Relaxed structures from a DFT study of the MnP-type NiSi(010) / 4 atomic planes of bcc Ta(110) / MnP-type NiSi(010) junction

They can include metastable forms and reference structures, such as a clean host or a free molecule. Learned potentials proposed many of the starting structures, and made any amorphous part.

The stack (Ni88Si88Ta44), relaxed in r2SCAN under constraints:
220
Lattice="5.5402 0 0 0 15.3888 0 0 0 46" pbc="T T F"
Si 1.585 0.031 6.5
Ni 4.934 0.907 6.5
Si 3.426 2.596 6.5
Ni 0.077 3.472 6.5
Si 1.585 5.161 6.5
Ni 4.934 6.037 6.5
Si 3.426 7.725 6.5
Ni 0.077 8.602 6.5
Si 1.585 10.29 6.5
Ni 4.934 11.167 6.5
Si 3.426 12.855 6.5
Ni 0.077 13.731 6.5
Ni 2.847 0.987 8.173
Si 0.656 1.863 8.173
Ni 2.164 3.552 8.173
Si 4.355 4.428 8.173
Ni 2.847 6.116 8.173
Si 0.656 6.993 8.173
Ni 2.164 8.681 8.173
Si 4.355 9.558 8.173
Ni 2.847 11.246 8.173
Si 0.656 12.122 8.173
Ni 2.164 13.811 8.173
Si 4.355 14.687 8.173
Si 1.585 0.031 9.847
Ni 4.934 0.907 9.847
Si 3.426 2.596 9.847
Ni 0.077 3.472 9.847
Si 1.585 5.161 9.847
Ni 4.934 6.037 9.847
Si 3.426 7.725 9.847
Ni 0.077 8.602 9.847
Si 1.585 10.29 9.847
Ni 4.934 11.167 9.847
Si 3.426 12.855 9.847
Ni 0.077 13.731 9.847
Ni 2.856 0.969 11.513
Si 0.704 1.889 11.47
Ni 2.179 3.596 11.486
Si 4.377 4.48 11.514
Ni 2.841 6.155 11.522
Si 0.638 6.983 11.537
Ni 2.148 8.683 11.52
Si 4.331 9.55 11.511
Ni 2.835 11.238 11.539
Si 0.632 12.108 11.541
Ni 2.164 13.785 11.544
Si 4.351 14.631 11.527
Ni 4.952 0.924 13.06
Si 3.506 2.65 13.071
Ni 0.126 3.478 13.138
Si 1.552 0.007 13.164
Si 1.622 5.189 13.198
Ni 0.028 8.581 13.169
Si 1.581 10.221 13.225
Ni 4.94 11.101 13.22
Si 3.398 12.775 13.244
Ni 0.058 13.713 13.248
Ni 4.904 6.097 13.252
Si 3.307 7.725 13.279
Ni 2.856 1.082 14.643
Ni 2.223 3.432 14.718
Si 4.167 4.446 14.721
Si 0.68 1.811 14.804
Si 0.822 12.095 14.776
Ni 2.194 13.886 14.813
Si 4.401 14.989 14.831
Si 4.326 9.435 14.889
Ni 2.853 11.094 14.878
Ni 2.798 6.183 14.954
Si 0.395 7.221 15.036
Ni 2.131 8.68 15.08
Ni 0.626 5.019 15.296
Ni 4.366 12.9 15.469
Ni 4.866 1.264 16.475
Ni 1.675 0.175 16.692
Si 2.782 2.116 16.701
Ni 5.495 8.831 16.679
Si 5.412 3.384 16.805
Si 3.568 7.588 16.814
Si 1.574 10.374 16.761
Si 2.256 4.548 16.884
Ni 4.412 5.455 16.934
Si 4.056 11.12 16.936
Ni 1.366 6.765 17.034
Ni 0.665 12.456 17.04
Si 2.776 13.566 17.097
Si 5.244 14.535 17.087
Ta 0.907 1.808 18.812
Ta 3.793 0.41 18.884
Ta 3.535 3.28 18.871
Ta 2.395 8.819 18.887
Ta 0.496 4.695 18.958
Ta 2.952 6.054 19.034
Ta 5.406 7.426 18.993
Ta 5.146 10.221 19.022
Ta 2.104 11.62 19.034
Ta 4.49 12.99 19.052
Ta 1.379 14.382 19.117
Ta 2.444 1.139 21.224
Ta 4.982 2.517 21.195
Ta 1.949 3.92 21.249
Ta 4.48 5.323 21.304
Ta 1.45 6.73 21.328
Ta 3.965 8.146 21.286
Ta 0.996 9.519 21.29
Ta 5.449 15.142 21.334
Ta 3.499 10.923 21.352
Ta 0.463 12.325 21.392
Ta 2.98 13.715 21.395
Ta 0.949 1.843 23.529
Ta 3.465 3.233 23.532
Ta 4.02 0.415 23.589
Ta 0.429 4.635 23.571
Ta 2.933 6.039 23.633
Ta 5.504 7.412 23.637
Ta 2.479 8.828 23.595
Ta 4.989 10.235 23.619
Ta 1.98 11.638 23.674
Ta 4.486 13.041 23.729
Ta 1.485 14.419 23.7
Ta 2.55 1.176 25.807
Ta 4.979 2.568 25.871
Ta 1.824 3.938 25.889
Ta 4.322 5.337 25.901
Ta 4.063 8.132 25.931
Ta 0.977 9.504 25.89
Ta 1.533 6.739 26.036
Ta 3.433 10.863 25.965
Ta 0.135 15.148 26.04
Ta 0.394 12.278 26.052
Ta 3.022 13.749 26.111
Si 4.224 1.024 27.838
Si 1.153 1.992 27.826
Ni 3.264 3.104 27.884
Ni 2.563 8.792 27.89
Si 5.411 4.439 27.988
Ni 5.058 10.104 27.989
Si 1.674 11.01 28.039
Si 0.361 7.97 28.11
Si 4.057 12.174 28.118
Si 2.354 5.186 28.161
Ni 3.977 6.725 28.245
Si 1.146 13.441 28.223
Ni 2.253 15.382 28.231
Ni 4.603 14.295 28.448
Ni 5.104 2.659 29.454
Ni 3.304 10.539 29.627
Ni 1.8 6.878 29.844
Si 3.537 8.337 29.886
Ni 1.077 4.464 30.046
Si 5.145 6.123 30.035
Ni 1.132 9.375 29.969
Si 5.069 0.569 30.093
Ni 1.735 1.672 30.111
Si 3.107 3.463 30.148
Si 3.25 13.748 30.119
Si 5.303 11.112 30.202
Ni 1.707 12.125 30.205
Ni 1.073 14.476 30.281
Si 0.623 7.834 31.644
Ni 3.872 1.845 31.675
Si 0.532 2.783 31.68
Ni 4.531 4.457 31.704
Si 2.349 5.337 31.699
Ni 4.567 9.462 31.672
Si 2.308 10.369 31.725
Si 2.377 0.163 31.759
Ni 3.902 6.977 31.754
Ni 3.804 12.08 31.785
Si 0.424 12.908 31.853
Ni 4.518 14.634 31.864
Si 5.119 0.927 33.397
Ni 1.766 1.774 33.379
Si 3.298 3.45 33.383
Ni 1.095 4.32 33.384
Si 5.139 6.008 33.413
Ni 1.782 6.876 33.403
Si 3.292 8.576 33.386
Ni 1.09 9.404 33.402
Si 5.094 11.078 33.41
Ni 1.751 11.962 33.437
Ni 1.074 14.589 33.41
Si 3.226 13.67 33.454
Si 2.345 0.139 35.077
Ni 3.854 1.827 35.077
Si 0.504 2.704 35.077
Ni 4.536 4.392 35.077
Si 2.345 5.268 35.077
Ni 3.854 6.957 35.077
Si 0.504 7.833 35.077
Ni 4.536 9.521 35.077
Si 2.345 10.398 35.077
Ni 3.854 12.086 35.077
Si 0.504 12.963 35.077
Ni 4.536 14.651 35.077
Si 5.115 0.871 36.75
Ni 1.766 1.748 36.75
Si 3.275 3.436 36.75
Ni 1.083 4.313 36.75
Si 5.115 6.001 36.75
Ni 1.766 6.877 36.75
Si 3.275 8.566 36.75
Ni 1.083 9.442 36.75
Si 5.115 11.13 36.75
Ni 1.766 12.007 36.75
Si 3.275 13.695 36.75
Ni 1.083 14.572 36.75
Si 2.345 0.139 38.423
Ni 3.854 1.827 38.423
Si 0.504 2.704 38.423
Ni 4.536 4.392 38.423
Si 2.345 5.268 38.423
Ni 3.854 6.957 38.423
Si 0.504 7.833 38.423
Ni 4.536 9.521 38.423
Si 2.345 10.398 38.423
Ni 3.854 12.086 38.423
Si 0.504 12.963 38.423
Ni 4.536 14.651 38.423

The stack (Ni88Si88Ta44), relaxed in r2SCAN under constraints:
220
Lattice="5.5402 0 0 0 15.3888 0 0 0 46" pbc="T T F"
Si 1.585 0.031 6.5
Ni 4.934 0.907 6.5
Si 3.426 2.596 6.5
Ni 0.077 3.472 6.5
Si 1.585 5.161 6.5
Ni 4.934 6.037 6.5
Si 3.426 7.725 6.5
Ni 0.077 8.602 6.5
Si 1.585 10.29 6.5
Ni 4.934 11.167 6.5
Si 3.426 12.855 6.5
Ni 0.077 13.731 6.5
Ni 2.847 0.987 8.173
Si 0.656 1.863 8.173
Ni 2.164 3.552 8.173
Si 4.355 4.428 8.173
Ni 2.847 6.116 8.173
Si 0.656 6.993 8.173
Ni 2.164 8.681 8.173
Si 4.355 9.558 8.173
Ni 2.847 11.246 8.173
Si 0.656 12.122 8.173
Ni 2.164 13.811 8.173
Si 4.355 14.687 8.173
Si 1.585 0.031 9.847
Ni 4.934 0.907 9.847
Si 3.426 2.596 9.847
Ni 0.077 3.472 9.847
Si 1.585 5.161 9.847
Ni 4.934 6.037 9.847
Si 3.426 7.725 9.847
Ni 0.077 8.602 9.847
Si 1.585 10.29 9.847
Ni 4.934 11.167 9.847
Si 3.426 12.855 9.847
Ni 0.077 13.731 9.847
Ni 2.857 0.97 11.51
Si 0.704 1.889 11.469
Ni 2.179 3.595 11.485
Si 4.378 4.477 11.515
Ni 2.842 6.152 11.522
Si 0.641 6.979 11.535
Ni 2.151 8.679 11.52
Si 4.333 9.548 11.512
Ni 2.837 11.235 11.538
Si 0.634 12.106 11.541
Ni 2.165 13.784 11.544
Si 4.352 14.632 11.527
Ni 4.953 0.925 13.059
Si 3.505 2.648 13.072
Ni 0.127 3.475 13.141
Si 1.554 0.01 13.161
Si 1.625 5.182 13.2
Ni 4.907 6.09 13.25
Ni 0.034 8.575 13.167
Si 1.581 10.218 13.221
Ni 4.944 11.097 13.219
Si 3.403 12.772 13.239
Ni 0.062 13.712 13.244
Si 3.315 7.721 13.279
Ni 2.858 1.08 14.646
Ni 2.23 3.428 14.726
Si 4.169 4.441 14.724
Si 0.683 1.812 14.806
Si 0.826 12.095 14.781
Ni 2.196 13.889 14.8
Si 4.401 14.982 14.82
Si 4.342 9.431 14.897
Ni 2.86 11.083 14.864
Ni 2.796 6.175 14.952
Si 0.425 7.201 15.02
Ni 2.145 8.672 15.077
Ni 0.624 4.999 15.304
Ni 4.356 12.895 15.461
Ni 4.871 1.25 16.467
Ni 1.665 0.184 16.691
Si 2.799 2.109 16.715
Ni 5.521 8.788 16.666
Si 1.555 10.372 16.742
Si 5.391 3.37 16.826
Si 3.576 7.575 16.806
Si 2.244 4.519 16.902
Ni 4.398 5.436 16.94
Si 4.006 11.138 16.948
Ni 1.373 6.731 17.034
Ni 0.633 12.438 17.044
Si 2.745 13.56 17.086
Si 5.232 14.524 17.073
Ta 0.916 1.823 18.831
Ta 3.795 0.418 18.884
Ta 3.53 3.28 18.911
Ta 2.388 8.812 18.859
Ta 0.487 4.678 18.977
Ta 2.942 6.044 19.041
Ta 5.408 7.406 18.98
Ta 5.129 10.206 18.999
Ta 2.076 11.619 19.023
Ta 4.465 12.993 19.04
Ta 1.36 14.392 19.107
Ta 2.409 1.151 21.239
Ta 3.949 8.127 21.249
Ta 4.969 2.528 21.267
Ta 1.965 3.918 21.317
Ta 4.503 5.322 21.33
Ta 1.463 6.72 21.313
Ta 0.969 9.507 21.266
Ta 3.487 10.91 21.333
Ta 5.426 15.159 21.303
Ta 0.455 12.331 21.355
Ta 2.97 13.731 21.355
Ta 3.945 0.449 23.589
Ta 0.944 1.852 23.603
Ta 3.022 6.001 23.617
Ta 5.478 7.428 23.565
Ta 2.453 8.829 23.565
Ta 4.961 10.249 23.586
Ta 1.445 14.439 23.607
Ta 3.48 3.243 23.653
Ta 0.499 4.62 23.681
Ta 1.939 11.652 23.654
Ta 4.499 13.032 23.671
Ta 1.548 6.767 25.813
Ta 2.422 1.092 25.943
Ta 3.983 8.167 25.88
Ta 0.831 9.541 25.897
Ta 3.319 10.954 25.92
Ta 3.04 13.753 25.94
Ta 5.506 15.116 25.879
Ta 4.919 2.491 26.009
Ta 4.653 5.353 26.037
Ta 1.992 3.948 26.089
Ta 0.519 12.348 26.06
Si 3.217 6.636 27.847
Si 0.163 7.6 27.834
Ni 2.275 8.722 27.876
Ni 1.536 14.429 27.886
Ni 4.051 0.335 27.98
Si 0.665 1.252 28.017
Si 4.442 10.023 27.972
Si 3.057 2.401 28.094
Si 4.873 13.585 28.114
Si 0.109 3.663 28.205
Ni 1.243 5.587 28.229
Si 1.354 10.789 28.177
Ni 2.929 12.371 28.254
Ni 3.578 4.522 28.453
Ni 4.093 8.266 29.459
Ni 2.285 0.772 29.616
Ni 0.764 12.488 29.843
Si 2.485 13.959 29.9
Si 4.108 11.729 30.024
Ni 0.113 14.986 29.968
Si 2.226 3.96 30.114
Si 4.049 6.178 30.1
Ni 0.714 7.271 30.12
Si 2.083 9.066 30.14
Ni 0.05 10.077 30.056
Si 4.281 1.33 30.196
Ni 0.679 2.343 30.194
Ni 0.051 4.691 30.274
Si 5.135 13.439 31.641
Si 1.285 0.59 31.72
Ni 2.847 7.449 31.676
Si 5.047 8.389 31.681
Ni 3.506 10.064 31.701
Si 1.328 10.942 31.699
Ni 3.543 15.071 31.67
Ni 2.782 2.296 31.779
Si 4.945 3.124 31.848
Si 1.356 5.761 31.759
Ni 2.876 12.585 31.753
Ni 3.496 4.846 31.861
Si 4.072 1.294 33.405
Ni 0.73 2.177 33.436
Ni 0.052 4.802 33.41
Si 4.097 6.529 33.393
Ni 0.744 7.377 33.376
Si 2.276 9.054 33.38
Ni 0.073 9.925 33.382
Si 4.117 11.613 33.408
Ni 0.759 12.481 33.4
Si 2.269 14.182 33.385
Ni 0.068 15.009 33.398
Si 2.205 3.883 33.451
Si 1.325 0.611 35.074
Ni 2.833 2.3 35.074
Si 5.024 3.176 35.074
Ni 3.516 4.864 35.074
Si 1.325 5.741 35.074
Ni 2.833 7.429 35.074
Si 5.024 8.306 35.074
Ni 3.516 9.994 35.074
Si 1.325 10.87 35.074
Ni 2.833 12.559 35.074
Si 5.024 13.435 35.074
Ni 3.516 15.124 35.074
Si 4.095 1.344 36.747
Ni 0.746 2.22 36.747
Si 2.254 3.909 36.747
Ni 0.063 4.785 36.747
Si 4.095 6.473 36.747
Ni 0.746 7.35 36.747
Si 2.254 9.038 36.747
Ni 0.063 9.915 36.747
Si 4.095 11.603 36.747
Ni 0.746 12.479 36.747
Si 2.254 14.168 36.747
Ni 0.063 15.044 36.747
Si 1.325 0.611 38.42
Ni 2.833 2.3 38.42
Si 5.024 3.176 38.42
Ni 3.516 4.864 38.42
Si 1.325 5.741 38.42
Ni 2.833 7.429 38.42
Si 5.024 8.306 38.42
Ni 3.516 9.994 38.42
Si 1.325 10.87 38.42
Ni 2.833 12.559 38.42
Si 5.024 13.435 38.42
Ni 3.516 15.124 38.42

The stack (Ni87Si87Ta44), relaxed in r2SCAN under constraints:
218
Lattice="5.5402 0 0 0 15.3888 0 0 0 46" pbc="T T F"
Si 1.033 0.163 6.5
Ni 4.382 1.039 6.5
Si 2.874 2.728 6.5
Ni 5.065 3.604 6.5
Si 1.033 5.292 6.5
Ni 4.382 6.169 6.5
Si 2.874 7.857 6.5
Ni 5.065 8.734 6.5
Si 1.033 10.422 6.5
Ni 4.382 11.298 6.5
Si 2.874 12.987 6.5
Ni 5.065 13.863 6.5
Ni 2.295 1.119 8.173
Si 0.104 1.995 8.173
Ni 1.612 3.683 8.173
Si 3.803 4.56 8.173
Ni 2.295 6.248 8.173
Si 0.104 7.125 8.173
Ni 1.612 8.813 8.173
Si 3.803 9.689 8.173
Ni 2.295 11.378 8.173
Si 0.104 12.254 8.173
Ni 1.612 13.943 8.173
Si 3.803 14.819 8.173
Si 1.033 0.163 9.847
Ni 4.382 1.039 9.847
Si 2.874 2.728 9.847
Ni 5.065 3.604 9.847
Si 1.033 5.292 9.847
Ni 4.382 6.169 9.847
Si 2.874 7.857 9.847
Ni 5.065 8.734 9.847
Si 1.033 10.422 9.847
Ni 4.382 11.298 9.847
Si 2.874 12.987 9.847
Ni 5.065 13.863 9.847
Ni 2.308 1.093 11.53
Si 0.165 1.983 11.457
Ni 1.637 3.719 11.476
Si 3.796 4.607 11.474
Ni 2.292 6.295 11.514
Si 0.109 7.162 11.516
Ni 1.618 8.833 11.547
Si 3.809 9.675 11.549
Si 0.071 12.236 11.544
Ni 1.59 13.908 11.504
Si 3.787 14.753 11.514
Ni 2.263 11.362 11.556
Ni 4.409 1.009 13.043
Ni 5.147 3.623 13.042
Si 2.985 2.781 13.077
Si 1.011 0.066 13.162
Si 1.053 5.346 13.2
Ni 4.398 6.211 13.166
Ni 4.329 11.274 13.204
Si 2.838 7.881 13.27
Ni 5.041 8.721 13.278
Si 1.027 10.383 13.295
Si 2.801 12.966 13.252
Ni 4.987 13.833 13.263
Ni 2.351 1.201 14.551
Si 0.174 1.964 14.637
Ni 1.678 3.667 14.729
Si 3.904 4.533 14.705
Ni 2.378 6.192 14.859
Si 5.527 12.231 14.863
Ni 1.562 13.951 14.888
Si 3.832 14.946 14.926
Si 0.025 7.052 14.97
Ni 1.654 8.771 15.046
Si 3.764 9.702 14.968
Ni 2.204 11.401 14.954
Ni 4.381 1.393 16.383
Ni 5.126 8.817 16.541
Si 2.288 2.283 16.552
Si 5.374 3.45 16.567
Ni 4.172 11.28 16.6
Ni 2.348 0.001 16.737
Si 2.087 4.747 16.743
Ni 4.357 5.574 16.675
Si 3.252 7.589 16.667
Si 1.112 10.431 16.752
Si 2.869 13.13 16.833
Ni 1.111 6.867 16.919
Ni 0.658 12.671 16.936
Si 0.094 14.958 16.872
Ta 0.832 1.794 18.639
Ta 3.454 3.265 18.633
Ta 3.933 0.39 18.842
Ta 0.355 4.74 18.802
Ta 2.27 8.861 18.761
Ta 2.813 6.075 18.908
Ta 5.226 7.483 18.871
Ta 4.961 10.29 18.881
Ta 4.531 13.042 18.916
Ta 2.065 11.607 18.953
Ta 1.498 14.364 18.977
Ta 4.915 2.542 21.029
Ta 2.416 1.15 21.088
Ta 1.874 3.927 21.078
Ta 4.386 5.341 21.148
Ta 1.337 6.754 21.195
Ta 3.865 8.161 21.173
Ta 0.898 9.548 21.154
Ta 3.449 10.953 21.236
Ta 5.47 15.155 21.212
Ta 0.445 12.35 21.252
Ta 3.004 13.74 21.273
Ta 0.908 1.864 23.385
Ta 3.398 3.25 23.382
Ta 0.352 4.642 23.411
Ta 3.993 0.444 23.46
Ta 2.859 6.05 23.489
Ta 5.434 7.429 23.502
Ta 2.413 8.842 23.465
Ta 4.934 10.249 23.492
Ta 1.933 11.662 23.549
Ta 4.462 13.065 23.604
Ta 1.468 14.445 23.573
Ta 2.508 1.198 25.669
Ta 4.933 2.588 25.733
Ta 1.774 3.953 25.745
Ta 4.264 5.347 25.757
Ta 4.003 8.14 25.791
Ta 0.926 9.518 25.754
Ta 3.391 10.877 25.833
Ta 1.461 6.748 25.896
Ta 0.356 12.298 25.916
Ta 0.095 15.172 25.905
Ta 2.982 13.768 25.984
Si 4.182 1.041 27.701
Si 1.108 2.009 27.686
Ni 3.216 3.118 27.748
Si 5.367 4.464 27.847
Ni 2.519 8.801 27.755
Ni 5.014 10.119 27.855
Si 1.631 11.022 27.904
Si 2.314 5.205 28.014
Si 0.321 7.99 27.976
Si 4.019 12.193 27.983
Ni 2.211 0.012 28.096
Ni 3.948 6.732 28.105
Si 1.108 13.457 28.089
Ni 4.565 14.314 28.315
Ni 5.065 2.679 29.315
Ni 3.263 10.552 29.49
Ni 1.768 6.894 29.706
Si 3.511 8.35 29.743
Ni 1.091 9.393 29.833
Ni 1.046 4.478 29.901
Si 5.115 6.137 29.899
Si 5.036 0.589 29.954
Ni 1.701 1.692 29.968
Si 3.074 3.48 30.013
Si 3.213 13.763 29.984
Si 5.264 11.13 30.064
Ni 1.67 12.14 30.068
Ni 1.038 14.492 30.145
Ni 3.839 1.861 31.538
Si 0.501 2.799 31.541
Si 0.591 7.848 31.507
Ni 4.532 9.476 31.532
Si 2.344 0.18 31.619
Ni 4.499 4.471 31.565
Si 2.316 5.353 31.558
Ni 3.871 6.992 31.615
Si 2.274 10.382 31.587
Ni 3.77 12.094 31.647
Si 0.389 12.923 31.716
Ni 4.485 14.65 31.725
Ni 1.736 1.788 33.24
Si 3.267 3.465 33.245
Ni 1.065 4.334 33.246
Si 3.262 8.589 33.248
Si 5.088 0.941 33.257
Si 5.109 6.022 33.273
Ni 1.752 6.889 33.264
Ni 1.059 9.417 33.264
Si 5.063 11.091 33.27
Ni 1.72 11.975 33.298
Si 3.195 13.684 33.315
Ni 1.043 14.604 33.271
Si 2.317 0.151 34.938
Ni 3.825 1.839 34.938
Si 0.476 2.716 34.938
Ni 4.508 4.404 34.938
Si 2.317 5.281 34.938
Ni 3.825 6.969 34.938
Si 0.476 7.845 34.938
Ni 4.508 9.534 34.938
Si 2.317 10.41 34.938
Ni 3.825 12.099 34.938
Si 0.476 12.975 34.938
Ni 4.508 14.663 34.938
Si 5.087 0.884 36.611
Ni 1.738 1.76 36.611
Si 3.246 3.448 36.611
Ni 1.055 4.325 36.611
Si 5.087 6.013 36.611
Ni 1.738 6.89 36.611
Si 3.246 8.578 36.611
Ni 1.055 9.454 36.611
Si 5.087 11.143 36.611
Ni 1.738 12.019 36.611
Si 3.246 13.708 36.611
Ni 1.055 14.584 36.611
Si 2.317 0.151 38.285
Ni 3.825 1.839 38.285
Si 0.476 2.716 38.285
Ni 4.508 4.404 38.285
Si 2.317 5.281 38.285
Ni 3.825 6.969 38.285
Si 0.476 7.845 38.285
Ni 4.508 9.534 38.285
Si 2.317 10.41 38.285
Ni 3.825 12.099 38.285
Si 0.476 12.975 38.285
Ni 4.508 14.663 38.285

The stack (Ni86Si86Ta44), relaxed in r2SCAN under constraints:
216
Lattice="5.5402 0 0 0 15.3888 0 0 0 46" pbc="T T F"
Si 1.033 0.163 6.5
Ni 4.382 1.039 6.5
Si 2.874 2.728 6.5
Ni 5.065 3.604 6.5
Si 1.033 5.292 6.5
Ni 4.382 6.169 6.5
Si 2.874 7.857 6.5
Ni 5.065 8.734 6.5
Si 1.033 10.422 6.5
Ni 4.382 11.298 6.5
Si 2.874 12.987 6.5
Ni 5.065 13.863 6.5
Ni 2.295 1.119 8.173
Si 0.104 1.995 8.173
Ni 1.612 3.683 8.173
Si 3.803 4.56 8.173
Ni 2.295 6.248 8.173
Si 0.104 7.125 8.173
Ni 1.612 8.813 8.173
Si 3.803 9.689 8.173
Ni 2.295 11.378 8.173
Si 0.104 12.254 8.173
Ni 1.612 13.943 8.173
Si 3.803 14.819 8.173
Si 1.033 0.163 9.847
Ni 4.382 1.039 9.847
Si 2.874 2.728 9.847
Ni 5.065 3.604 9.847
Si 1.033 5.292 9.847
Ni 4.382 6.169 9.847
Si 2.874 7.857 9.847
Ni 5.065 8.734 9.847
Si 1.033 10.422 9.847
Ni 4.382 11.298 9.847
Si 2.874 12.987 9.847
Ni 5.065 13.863 9.847
Ni 2.308 1.092 11.531
Si 0.165 1.982 11.457
Ni 1.637 3.719 11.476
Si 3.794 4.608 11.473
Ni 2.292 6.296 11.513
Si 0.109 7.163 11.516
Ni 1.616 8.834 11.547
Si 3.807 9.676 11.549
Si 0.069 12.235 11.545
Ni 1.588 13.907 11.504
Si 3.786 14.752 11.514
Ni 2.261 11.363 11.556
Ni 4.408 1.008 13.043
Ni 5.146 3.624 13.039
Si 2.985 2.78 13.075
Si 1.009 0.063 13.162
Si 1.051 5.348 13.198
Ni 4.397 6.212 13.165
Ni 4.325 11.275 13.205
Si 2.836 7.883 13.269
Ni 5.038 8.723 13.277
Si 1.024 10.385 13.296
Si 2.797 12.967 13.254
Ni 4.983 13.831 13.264
Ni 2.35 1.2 14.548
Si 0.173 1.965 14.633
Ni 1.679 3.668 14.726
Si 3.904 4.532 14.702
Ni 2.379 6.193 14.855
Si 5.518 12.23 14.869
Ni 1.555 13.949 14.891
Si 3.827 14.942 14.926
Si 0.018 7.055 14.972
Ni 1.648 8.771 15.044
Si 3.759 9.706 14.968
Ni 2.2 11.403 14.956
Ni 4.378 1.391 16.38
Si 2.286 2.286 16.546
Ni 5.117 8.825 16.543
Si 5.376 3.446 16.564
Ni 4.164 11.282 16.609
Ni 2.342 0.005 16.735
Si 2.09 4.752 16.74
Ni 4.361 5.573 16.671
Si 3.253 7.585 16.659
Si 1.125 10.423 16.757
Si 2.87 13.137 16.839
Ni 1.114 6.873 16.916
Ni 0.661 12.659 16.94
Si 0.093 14.951 16.872
Ta 0.83 1.795 18.63
Ta 3.451 3.264 18.628
Ta 3.932 0.383 18.835
Ta 0.355 4.744 18.797
Ta 2.308 8.869 18.762
Ta 2.822 6.08 18.906
Ta 5.247 7.494 18.873
Ta 4.981 10.298 18.886
Ta 4.535 13.039 18.922
Ta 2.075 11.607 18.962
Ta 1.496 14.362 18.978
Ta 4.891 2.545 21.016
Ta 2.386 1.149 21.075
Ta 1.875 3.928 21.068
Ta 4.395 5.352 21.141
Ta 1.357 6.762 21.187
Ta 3.885 8.169 21.17
Ta 0.923 9.561 21.161
Ta 5.448 15.149 21.205
Ta 3.476 10.97 21.257
Ta 0.461 12.354 21.267
Ta 2.994 13.743 21.284
Ta 3.917 0.462 23.445
Ta 0.831 1.867 23.366
Ta 3.364 3.256 23.383
Ta 0.349 4.64 23.393
Ta 2.902 6.049 23.489
Ta 5.48 7.441 23.48
Ta 2.468 8.848 23.464
Ta 4.97 10.258 23.51
Ta 1.95 11.682 23.582
Ta 4.474 13.065 23.634
Ta 1.439 14.461 23.575
Ta 2.328 1.248 25.672
Ta 4.829 2.571 25.729
Ta 1.75 4.003 25.689
Ta 1.003 9.53 25.744
Ta 4.383 5.312 25.765
Ta 4.118 8.116 25.777
Ta 5.433 15.227 25.815
Ta 1.516 6.742 25.888
Ta 3.469 10.866 25.854
Ta 0.373 12.346 26.022
Ta 2.994 13.816 26.021
Ni 3.163 2.951 27.711
Ni 2.71 8.738 27.734
Si 3.731 0.66 27.779
Si 0.954 2.474 27.811
Ni 1.482 0.217 27.915
Si 2.699 5.188 27.893
Si 1.735 10.858 27.91
Ni 5.2 4.329 28.042
Si 0.571 8.025 27.991
Ni 5.003 10.038 27.979
Ni 4.247 6.785 28.107
Si 3.988 12.164 28.086
Si 1.538 13.324 28.105
Ni 4.986 14.22 28.271
Ni 2.175 6.84 29.606
Si 5.537 0.668 29.724
Ni 1.624 4.208 29.695
Si 0.065 5.905 29.682
Si 3.806 8.555 29.678
Ni 2.269 1.661 29.759
Si 3.846 3.381 29.781
Ni 1.445 9.418 29.796
Si 5.46 11.078 29.948
Ni 2.145 11.943 29.924
Si 3.651 13.645 30.017
Ni 1.474 14.411 30.103
Ni 4.38 1.78 31.387
Si 1.026 2.644 31.396
Ni 5.038 4.336 31.445
Si 2.799 5.226 31.355
Ni 4.325 6.888 31.374
Si 0.987 7.728 31.381
Si 2.814 0.159 31.489
Ni 4.966 9.399 31.486
Si 2.772 10.263 31.452
Ni 4.217 11.987 31.611
Si 0.838 12.831 31.576
Ni 4.955 14.603 31.607
Si 0.036 0.86 33.136
Ni 2.234 1.704 33.147
Si 3.753 3.376 33.105
Ni 1.561 4.249 33.095
Si 0.015 5.935 33.102
Ni 2.206 6.778 33.103
Si 3.714 8.449 33.134
Ni 1.53 9.316 33.137
Ni 1.515 14.52 33.12
Si 0.028 11.003 33.177
Ni 2.185 11.892 33.175
Si 3.658 13.629 33.193
Si 2.788 0.06 34.804
Ni 4.297 1.749 34.804
Si 0.948 2.625 34.804
Ni 4.98 4.313 34.804
Si 2.788 5.19 34.804
Ni 4.297 6.878 34.804
Si 0.948 7.755 34.804
Ni 4.98 9.443 34.804
Si 2.788 10.32 34.804
Ni 4.297 12.008 34.804
Si 0.948 12.884 34.804
Ni 4.98 14.573 34.804
Si 0.018 0.793 36.477
Ni 2.209 1.669 36.477
Si 3.718 3.358 36.477
Ni 1.527 4.234 36.477
Si 0.018 5.922 36.477
Ni 2.209 6.799 36.477
Si 3.718 8.487 36.477
Ni 1.527 9.364 36.477
Si 0.018 11.052 36.477
Ni 2.209 11.929 36.477
Si 3.718 13.617 36.477
Ni 1.527 14.493 36.477
Si 2.788 0.06 38.15
Ni 4.297 1.749 38.15
Si 0.948 2.625 38.15
Ni 4.98 4.313 38.15
Si 2.788 5.19 38.15
Ni 4.297 6.878 38.15
Si 0.948 7.755 38.15
Ni 4.98 9.443 38.15
Si 2.788 10.32 38.15
Ni 4.297 12.008 38.15
Si 0.948 12.884 38.15
Ni 4.98 14.573 38.15
